Relaxed structures from a DFT study of C6H6 adsorbed on Si-terminated C54-TiSi2(111) precovered with 18.4 Si per nm²

They can include metastable forms and reference structures, such as a clean host or a free molecule. Learned potentials proposed many of the starting structures, and made any amorphous part.

A slab (C6H6Si73Ti24), relaxed in rev-vdW-DF2 with the first 30 atoms held:
109
Lattice="11.8869 0 0 -3.2621 11.4608 0 0 0 25" pbc="T T F"
Si 0.07 2.651 6
Si 6.014 2.651 6
Si 2.945 6.471 6
Si 8.889 6.471 6
Si -0.123 10.292 6
Si 5.82 10.292 6
Si 3.042 1.896 6.934
Si 8.986 1.896 6.934
Si -0.026 5.716 6.934
Si 5.917 5.716 6.934
Si 2.849 9.536 6.934
Si 8.792 9.536 6.934
Ti 5.072 0.384 7.256
Ti 11.016 0.384 7.256
Ti 2.004 4.204 7.256
Ti 7.947 4.204 7.256
Ti -1.065 8.024 7.256
Ti 4.879 8.024 7.256
Ti -0.968 3.448 8.19
Ti 4.975 3.448 8.19
Ti 1.907 7.269 8.19
Ti 7.85 7.269 8.19
Ti -1.162 11.089 8.19
Ti 4.782 11.089 8.19
Si 1.062 1.936 8.512
Si 7.005 1.936 8.512
Si 3.937 5.757 8.512
Si 9.88 5.757 8.512
Si 0.868 9.577 8.512
Si 6.812 9.577 8.512
Si 3.991 1.207 9.405
Si 9.956 1.205 9.421
Si 0.906 5.032 9.436
Si 6.878 5.009 9.434
Si -2.13 8.846 9.421
Si 3.816 8.851 9.407
Si 2.879 3.472 9.689
Si 8.868 3.459 9.727
Si -0.178 7.274 9.71
Si 5.78 7.257 9.691
Si 2.697 11.114 9.695
Si 8.662 11.095 9.72
Si 2.872 6.492 10.603
Si 8.814 6.47 10.633
Si -0.26 10.291 10.605
Si 5.74 10.327 10.606
Si 0.004 2.72 10.676
Si 5.971 2.692 10.682
Ti 1.79 8.79 10.923
Ti 1.999 1.126 11.011
Ti 7.737 8.792 10.956
Ti 7.991 1.137 11.071
Ti -1.018 5.027 11.127
Ti 4.899 4.995 11.066
Ti 4.726 8 11.923
Ti 4.96 0.401 12.017
Ti 10.9 0.372 11.994
Si 3.887 2.739 11.985
Ti 7.863 4.132 12.007
Ti 1.866 4.213 11.967
Ti -1.197 8.01 11.984
Si 3.711 10.314 12.009
Si 9.904 2.712 12.106
Si 0.979 6.623 12.126
Si 6.895 6.561 12.182
Si -2.204 10.334 12.237
Si 0.651 9.686 12.978
Si 0.937 1.963 13.069
Si 3.569 5.888 13.15
Si 6.46 9.612 13.052
Si 6.87 1.625 13.245
Si 9.531 5.787 13.287
Si 8.415 8.191 13.258
Si 2.627 8.297 13.377
Si 2.808 0.417 13.464
Si 5.778 4.832 13.529
Si 8.89 0.339 13.694
Si -0.041 5.122 13.764
Si 4.584 2.083 14.345
Si 2.582 10.763 14.343
Si 9.112 3.631 14.441
Si 3.016 3.884 14.498
Si -3.088 11.055 14.534
Si 10.73 1.656 14.553
Si 4.803 7.959 14.667
Si 6.797 6.625 14.761
Si 1.309 6.866 14.824
Si 6.814 3.246 14.912
Si 0.773 3.291 14.992
Si -0.195 8.704 14.985
Si 9.678 7.598 15.199
Si 4.709 10.315 15.338
Si 7.692 9.094 15.414
Si 3.415 6.02 15.697
Si -0.914 10.911 15.659
Si 8.744 5.561 15.945
Si 4.494 0.392 15.979
C 4.698 10.79 17.237
C 7.754 0.793 17.433
H 8.632 1.443 17.378
H 5.688 10.467 17.603
C 5.314 0.455 17.748
C 6.537 1.312 17.678
H 6.413 2.387 17.833
C 3.596 9.972 17.836
H 3.806 8.926 18.075
C 2.376 10.49 18.074
H 4.552 0.872 18.427
H 1.586 9.87 18.504

A slab (C6H6Si73Ti24), relaxed in rev-vdW-DF2 with the first 30 atoms held:
109
Lattice="11.8869 0 0 -3.2621 11.4608 0 0 0 25" pbc="T T F"
Si 0.07 2.651 6
Si 6.014 2.651 6
Si 2.945 6.471 6
Si 8.889 6.471 6
Si -0.123 10.292 6
Si 5.82 10.292 6
Si 3.042 1.896 6.934
Si 8.986 1.896 6.934
Si -0.026 5.716 6.934
Si 5.917 5.716 6.934
Si 2.849 9.536 6.934
Si 8.792 9.536 6.934
Ti 5.072 0.384 7.256
Ti 11.016 0.384 7.256
Ti 2.004 4.204 7.256
Ti 7.947 4.204 7.256
Ti -1.065 8.024 7.256
Ti 4.879 8.024 7.256
Ti -0.968 3.448 8.19
Ti 4.975 3.448 8.19
Ti 1.907 7.269 8.19
Ti 7.85 7.269 8.19
Ti -1.162 11.089 8.19
Ti 4.782 11.089 8.19
Si 1.062 1.936 8.512
Si 7.005 1.936 8.512
Si 3.937 5.757 8.512
Si 9.88 5.757 8.512
Si 0.868 9.577 8.512
Si 6.812 9.577 8.512
Si 4.024 1.221 9.413
Si 9.971 1.21 9.427
Si 0.924 5.014 9.43
Si 6.86 5.019 9.431
Si -2.15 8.848 9.42
Si 3.816 8.844 9.417
Si 2.7 11.083 9.617
Si 2.913 3.463 9.741
Si 8.844 3.462 9.745
Si -0.169 7.279 9.711
Si 5.771 7.291 9.702
Si 8.684 11.092 9.72
Si 2.858 6.511 10.577
Si 8.854 6.521 10.611
Si 5.87 2.648 10.708
Si -0.059 2.674 10.712
Si -0.218 10.281 10.665
Si 5.806 10.335 10.654
Ti 2.028 1.175 10.967
Ti 7.993 1.16 11.023
Ti 4.865 5.003 11.024
Ti 1.83 8.797 11.026
Ti -1.076 4.981 11.052
Ti 7.805 8.806 11.137
Ti 4.986 0.371 11.815
Ti 10.948 0.366 11.94
Si 3.729 10.373 11.915
Ti 7.7 4.129 12.007
Ti 1.831 4.202 11.984
Si 6.855 6.568 11.984
Ti -1.188 8.006 12.004
Ti 4.718 8.067 11.973
Si 0.894 6.563 12.067
Si 9.868 2.748 12.242
Si -2.183 10.333 12.227
Si 4.011 2.766 12.416
Si 0.939 1.897 13.036
Si 3.484 5.889 12.992
Si 9.406 5.702 13.129
Si 2.94 0.517 13.194
Si 6.758 1.691 13.154
Si 1.05 9.817 13.241
Si 6.765 9.733 13.291
Si 8.855 0.544 13.493
Si 5.67 5.195 13.545
Si -0.283 4.924 13.571
Si 8.517 7.927 13.674
Si 2.701 8.082 13.716
Si 4.408 9.857 14.294
Si 0.185 7.06 14.437
Si -0.997 9.296 14.374
Si 2.426 11.382 14.481
Si 10.169 2.281 14.622
Si 6.688 3.414 14.685
Si 11.678 0.385 14.752
Si 0.851 3.35 14.843
Si 6.605 6.921 14.823
Si 4.302 2.945 14.916
Si 2.738 4.783 14.943
Si 8.865 4.289 15.083
Si 2.15 0.092 15.334
Si 7.596 9.791 15.597
Si 2.112 7.058 15.824
Si 9.393 8.316 16.048
Si 5.574 8.682 16.023
Si 4.288 0.937 16.274
Si 8.249 6.204 16.362
H 3.996 6.208 17.698
C 5.027 6.543 17.835
H 5.802 4.569 17.909
C 5.279 8.014 17.881
C 6.021 5.64 17.96
C 7.436 6.061 18.163
H 4.411 8.572 18.267
C 6.538 8.331 18.62
H 8.022 5.318 18.726
C 7.531 7.429 18.755
H 6.644 9.332 19.045
H 8.445 7.693 19.292

A slab (C6H6Si73Ti24), relaxed in rev-vdW-DF2 with the first 30 atoms held:
109
Lattice="11.8869 0 0 -3.2621 11.4608 0 0 0 25" pbc="T T F"
Si 0.07 2.651 6
Si 6.014 2.651 6
Si 2.945 6.471 6
Si 8.889 6.471 6
Si -0.123 10.292 6
Si 5.82 10.292 6
Si 3.042 1.896 6.934
Si 8.986 1.896 6.934
Si -0.026 5.716 6.934
Si 5.917 5.716 6.934
Si 2.849 9.536 6.934
Si 8.792 9.536 6.934
Ti 5.072 0.384 7.256
Ti 11.016 0.384 7.256
Ti 2.004 4.204 7.256
Ti 7.947 4.204 7.256
Ti -1.065 8.024 7.256
Ti 4.879 8.024 7.256
Ti -0.968 3.448 8.19
Ti 4.975 3.448 8.19
Ti 1.907 7.269 8.19
Ti 7.85 7.269 8.19
Ti -1.162 11.089 8.19
Ti 4.782 11.089 8.19
Si 1.062 1.936 8.512
Si 7.005 1.936 8.512
Si 3.937 5.757 8.512
Si 9.88 5.757 8.512
Si 0.868 9.577 8.512
Si 6.812 9.577 8.512
Si 3.997 1.227 9.409
Si 9.976 1.208 9.43
Si 0.919 5 9.427
Si -2.139 8.835 9.437
Si 3.817 8.859 9.406
Si 6.875 5.016 9.456
Si -0.18 7.261 9.635
Si 2.702 11.102 9.614
Si 8.68 11.083 9.701
Si 2.91 3.472 9.758
Si 8.857 3.455 9.755
Si 5.797 7.306 9.792
Si 8.771 6.481 10.638
Si 2.969 6.572 10.558
Si -0.242 10.319 10.627
Si -0.052 2.657 10.711
Si 5.915 2.654 10.678
Si 5.758 10.333 10.664
Ti 8.012 1.164 11.035
Ti 1.784 8.798 10.962
Ti 2.04 1.178 11.05
Ti -1.06 5.005 11.056
Ti 4.895 5.011 11.077
Ti 7.745 8.789 11.07
Ti 4.976 0.393 11.778
Ti 10.964 0.327 11.918
Si 0.981 6.488 11.89
Ti -1.107 7.978 11.862
Ti 1.786 4.117 12.031
Ti 7.747 4.132 12.028
Si 3.683 10.36 11.982
Ti 4.68 8.068 12.117
Si 4.02 2.818 12.24
Si -2.23 10.231 12.17
Si 9.938 2.758 12.28
Si 6.899 6.658 12.389
Si 3.439 5.809 13.062
Si 9.462 5.784 13.092
Si 0.627 9.872 13.051
Si 6.824 1.617 13.178
Si 0.903 1.743 13.25
Si 6.768 9.662 13.27
Si 2.256 8.119 13.404
Si 8.784 8.069 13.423
Si 3.179 0.894 13.481
Si 5.628 4.834 13.53
Si 9.013 0.635 13.574
Si -0.203 5.217 13.656
Si 2.334 11.182 14.27
Si 4.496 10.1 14.416
Si -3.033 11.169 14.378
Si 10.067 2.598 14.709
Si 4.354 2.84 14.757
Si 6.77 3.198 14.843
Si 0.638 7.111 14.836
Si 0.572 3.36 14.871
Si 6.286 6.659 14.857
Si 2.722 4.461 14.992
Si 8.733 4.559 15.041
Si 4.271 7.839 14.99
Si -0.781 10.523 14.953
Si 7.273 9.916 15.65
Si 8.773 8.043 15.8
Si 4.072 0.706 15.869
Si 2.563 6.53 16.089
Si -0.818 8.463 16.104
Si 7.772 6.063 16.621
C 2.292 6.856 17.99
C -0.178 8.444 17.954
C 2.303 8.35 18.114
C 1.17 9.074 18.083
H 3.272 8.846 18.213
H 1.214 10.163 18.165
C -0.166 6.995 18.338
C 0.968 6.267 18.354
H 3.126 6.385 18.534
H -0.94 9.006 18.521
H 0.937 5.21 18.629
H -1.119 6.53 18.604

A slab (C6H6Si73Ti24), relaxed in rev-vdW-DF2 with the first 30 atoms held:
109
Lattice="11.8869 0 0 -3.2621 11.4608 0 0 0 25" pbc="T T F"
Si 0.07 2.651 6
Si 6.014 2.651 6
Si 2.945 6.471 6
Si 8.889 6.471 6
Si -0.123 10.292 6
Si 5.82 10.292 6
Si 3.042 1.896 6.934
Si 8.986 1.896 6.934
Si -0.026 5.716 6.934
Si 5.917 5.716 6.934
Si 2.849 9.536 6.934
Si 8.792 9.536 6.934
Ti 5.072 0.384 7.256
Ti 11.016 0.384 7.256
Ti 2.004 4.204 7.256
Ti 7.947 4.204 7.256
Ti -1.065 8.024 7.256
Ti 4.879 8.024 7.256
Ti -0.968 3.448 8.19
Ti 4.975 3.448 8.19
Ti 1.907 7.269 8.19
Ti 7.85 7.269 8.19
Ti -1.162 11.089 8.19
Ti 4.782 11.089 8.19
Si 1.062 1.936 8.512
Si 7.005 1.936 8.512
Si 3.937 5.757 8.512
Si 9.88 5.757 8.512
Si 0.868 9.577 8.512
Si 6.812 9.577 8.512
Si 4.011 1.229 9.405
Si 9.977 1.204 9.43
Si 0.908 4.994 9.444
Si -2.127 8.839 9.436
Si 3.829 8.823 9.411
Si 6.884 5.004 9.453
Si 2.689 11.071 9.595
Si -0.169 7.251 9.664
Si 8.679 11.089 9.714
Si 2.916 3.478 9.758
Si 8.867 3.452 9.763
Si 5.799 7.269 9.767
Si 2.888 6.482 10.618
Si 8.792 6.473 10.649
Si -0.267 10.322 10.609
Si 5.739 10.307 10.633
Si 5.901 2.654 10.708
Si -0.062 2.675 10.75
Ti 1.783 8.786 10.901
Ti 7.99 1.138 11.02
Ti 2.051 1.208 11.03
Ti 7.766 8.79 11.025
Ti -1.061 5.014 11.115
Ti 4.915 5.01 11.069
Ti 4.929 0.352 11.755
Ti 10.9 0.338 11.933
Ti -1.155 8.072 11.886
Si 3.652 10.333 11.947
Ti 7.765 4.14 12.026
Ti 1.815 4.169 12.026
Si 0.895 6.546 12.048
Ti 4.66 8.037 12.046
Si -2.216 10.386 12.22
Si 9.883 2.732 12.306
Si 4.003 2.769 12.303
Si 6.904 6.666 12.277
Si 0.667 9.748 12.977
Si 6.694 1.595 13.118
Si 0.92 1.827 13.143
Si 3.563 5.803 13.087
Si 6.634 9.649 13.12
Si 9.454 5.72 13.245
Si 2.372 8.102 13.338
Si 3.006 0.575 13.395
Si 8.732 8.1 13.42
Si 8.831 0.535 13.522
Si 5.762 5.013 13.568
Si -0.197 5.151 13.76
Si 2.271 11.14 14.258
Si 4.401 9.945 14.36
Si 8.415 11.422 14.507
Si -0.853 8.569 14.582
Si 10.215 2.148 14.71
Si 4.28 2.837 14.748
Si 6.68 3.196 14.749
Si 0.729 3.34 14.876
Si 0.862 7.008 14.862
Si 2.764 4.584 15.03
Si 4.298 7.674 14.984
Si 8.792 4.186 15.096
Si 6.48 6.791 15.05
Si -1.252 10.862 15.198
Si 7.532 9.198 15.309
Si 3.962 0.7 15.813
Si 9.127 7.496 15.797
Si 2.631 6.53 16.387
Si 7.856 5.72 16.718
H 6.727 1.087 17.337
H 9.15 1.62 17.525
C 7.439 0.303 17.611
C 8.799 0.601 17.712
H 2.658 10.236 17.797
C 3.724 10.468 17.872
C 6.447 11.063 18.065
H 7.511 11.296 18.142
C 4.631 9.471 18.237
C 5.993 9.767 18.329
H 4.275 8.461 18.452
H 6.701 8.986 18.616

A slab (C6H6Si73Ti24), relaxed in rev-vdW-DF2 with the first 30 atoms held:
109
Lattice="11.8869 0 0 -3.2621 11.4608 0 0 0 25" pbc="T T F"
Si 0.07 2.651 6
Si 6.014 2.651 6
Si 2.945 6.471 6
Si 8.889 6.471 6
Si -0.123 10.292 6
Si 5.82 10.292 6
Si 3.042 1.896 6.934
Si 8.986 1.896 6.934
Si -0.026 5.716 6.934
Si 5.917 5.716 6.934
Si 2.849 9.536 6.934
Si 8.792 9.536 6.934
Ti 5.072 0.384 7.256
Ti 11.016 0.384 7.256
Ti 2.004 4.204 7.256
Ti 7.947 4.204 7.256
Ti -1.065 8.024 7.256
Ti 4.879 8.024 7.256
Ti -0.968 3.448 8.19
Ti 4.975 3.448 8.19
Ti 1.907 7.269 8.19
Ti 7.85 7.269 8.19
Ti -1.162 11.089 8.19
Ti 4.782 11.089 8.19
Si 1.062 1.936 8.512
Si 7.005 1.936 8.512
Si 3.937 5.757 8.512
Si 9.88 5.757 8.512
Si 0.868 9.577 8.512
Si 6.812 9.577 8.512
Si 4.01 1.228 9.4
Si 9.974 1.204 9.425
Si 0.911 5 9.435
Si -2.134 8.841 9.437
Si 3.825 8.826 9.41
Si 6.885 5.009 9.45
Si 2.689 11.073 9.592
Si -0.175 7.257 9.677
Si 8.678 11.093 9.722
Si 2.912 3.477 9.75
Si 8.866 3.451 9.756
Si 5.794 7.273 9.767
Si 2.885 6.485 10.618
Si 8.795 6.479 10.64
Si -0.265 10.319 10.612
Si 5.749 10.314 10.64
Si -0.044 2.676 10.727
Si 5.905 2.656 10.695
Ti 1.778 8.786 10.907
Ti 7.985 1.136 11.012
Ti 2.052 1.199 11.022
Ti 7.758 8.79 11.028
Ti -1.053 5.004 11.095
Ti 4.907 5.005 11.051
Ti 4.937 0.36 11.749
Ti -1.166 8.058 11.932
Si 3.646 10.332 11.94
Ti 10.911 0.358 11.96
Ti 7.781 4.13 12.034
Ti 1.812 4.169 12.017
Si 0.896 6.542 12.058
Ti 4.661 8.044 12.066
Si -2.227 10.363 12.213
Si 9.894 2.731 12.252
Si 3.995 2.769 12.28
Si 6.892 6.644 12.267
Si 0.642 9.767 12.977
Si 6.695 1.609 13.116
Si 3.562 5.798 13.066
Si 6.643 9.676 13.122
Si 0.968 1.831 13.151
Si 9.453 5.761 13.165
Si 2.361 8.122 13.346
Si 3.045 0.601 13.413
Si 8.686 8.102 13.446
Si 8.813 0.515 13.509
Si 5.743 4.937 13.53
Si -0.222 5.132 13.76
Si 2.278 11.137 14.248
Si 4.399 9.933 14.353
Si 8.511 11.325 14.491
Si 10.339 1.994 14.657
Si 4.284 2.816 14.719
Si -0.864 8.549 14.657
Si 6.702 3.181 14.786
Si 6.472 6.845 14.829
Si 0.749 3.342 14.882
Si 8.906 4.062 14.88
Si 0.869 6.99 14.853
Si 2.787 4.58 15.011
Si 4.28 7.663 14.991
Si -1.145 10.881 15.225
Si 7.578 9.161 15.329
Si 4.061 0.709 15.887
Si 8.189 5.878 16.214
Si 9.386 7.878 16.269
Si 2.635 6.506 16.396
C 8.014 5.653 18.164
C 9.577 7.997 18.24
H 7.433 4.756 18.416
C 9.462 5.561 18.547
H -1.714 8.868 18.541
C -1.677 6.684 18.579
C 7.404 6.929 18.655
C 8.153 8.048 18.697
H 9.892 4.58 18.756
H -0.61 6.655 18.814
H 6.35 6.932 18.942
H 7.735 9.004 19.017

A slab (Si73Ti24), relaxed in rev-vdW-DF2 with the first 30 atoms held:
97
Lattice="11.8869 0 0 -3.2621 11.4608 0 0 0 25" pbc="T T F"
Si 0.07 2.651 6
Si 6.014 2.651 6
Si 2.945 6.471 6
Si 8.889 6.471 6
Si -0.123 10.292 6
Si 5.82 10.292 6
Si 3.042 1.896 6.934
Si 8.986 1.896 6.934
Si -0.026 5.716 6.934
Si 5.917 5.716 6.934
Si 2.849 9.536 6.934
Si 8.792 9.536 6.934
Ti 5.072 0.384 7.256
Ti 11.016 0.384 7.256
Ti 2.004 4.204 7.256
Ti 7.947 4.204 7.256
Ti -1.065 8.024 7.256
Ti 4.879 8.024 7.256
Ti -0.968 3.448 8.19
Ti 4.975 3.448 8.19
Ti 1.907 7.269 8.19
Ti 7.85 7.269 8.19
Ti -1.162 11.089 8.19
Ti 4.782 11.089 8.19
Si 1.062 1.936 8.512
Si 7.005 1.936 8.512
Si 3.937 5.757 8.512
Si 9.88 5.757 8.512
Si 0.868 9.577 8.512
Si 6.812 9.577 8.512
Si 4.026 1.195 9.418
Si 9.912 1.196 9.423
Si 0.911 5.022 9.448
Si 6.875 5.029 9.436
Si 3.814 8.841 9.419
Si -2.125 8.866 9.413
Si 2.902 3.458 9.71
Si 8.866 3.484 9.746
Si -0.162 7.273 9.692
Si 5.775 7.264 9.7
Si 2.728 11.088 9.72
Si 8.644 11.101 9.707
Si 2.856 6.496 10.59
Si 8.851 6.512 10.591
Si -0.204 10.298 10.614
Si 5.685 10.293 10.613
Si -0.01 2.708 10.662
Si 5.995 2.723 10.73
Ti 2.012 1.116 10.977
Ti 1.811 8.795 10.957
Ti 7.753 8.801 10.971
Ti 4.89 5.015 11.063
Ti 7.957 1.148 11.152
Ti -1.025 5.021 11.174
Ti -1.14 8.023 11.943
Ti 10.855 0.31 11.993
Ti 4.986 0.404 11.982
Si 3.915 2.719 12.001
Si 9.874 2.665 12.034
Ti 1.858 4.136 11.983
Ti 7.86 4.236 12.022
Ti 4.698 8.006 11.951
Si 6.932 6.656 12.064
Si 0.979 6.589 12.18
Si 3.726 10.348 12.174
Si -2.196 10.36 12.157
Si 0.875 1.851 13.004
Si 6.525 9.561 13.028
Si 0.603 9.671 13.029
Si 3.47 5.877 13.096
Si 9.415 6.042 13.19
Si 2.868 0.42 13.408
Si 6.938 1.966 13.409
Si 8.713 8.405 13.362
Si 5.825 5.178 13.499
Si 2.639 8.324 13.498
Si 8.779 0.326 13.657
Si -0.007 4.952 13.804
Si 9.768 3.757 14.146
Si 3.251 3.531 14.373
Si 10.868 1.428 14.541
Si 4.734 1.598 14.482
Si 2.544 10.63 14.498
Si -0.799 8.277 14.716
Si -3.022 10.857 14.699
Si 7.504 3.844 14.763
Si 1.13 6.843 14.789
Si 5.202 8.692 14.786
Si 0.981 3.134 14.968
Si 7.615 8.959 15.444
Si -0.767 10.615 15.428
Si 3.267 5.62 15.511
Si 5.536 6.441 15.482
Si 8.936 6.897 15.453
Si 4.652 10.879 15.73
Si 4.549 0.064 16.412
Si 7.41 5.414 16.659
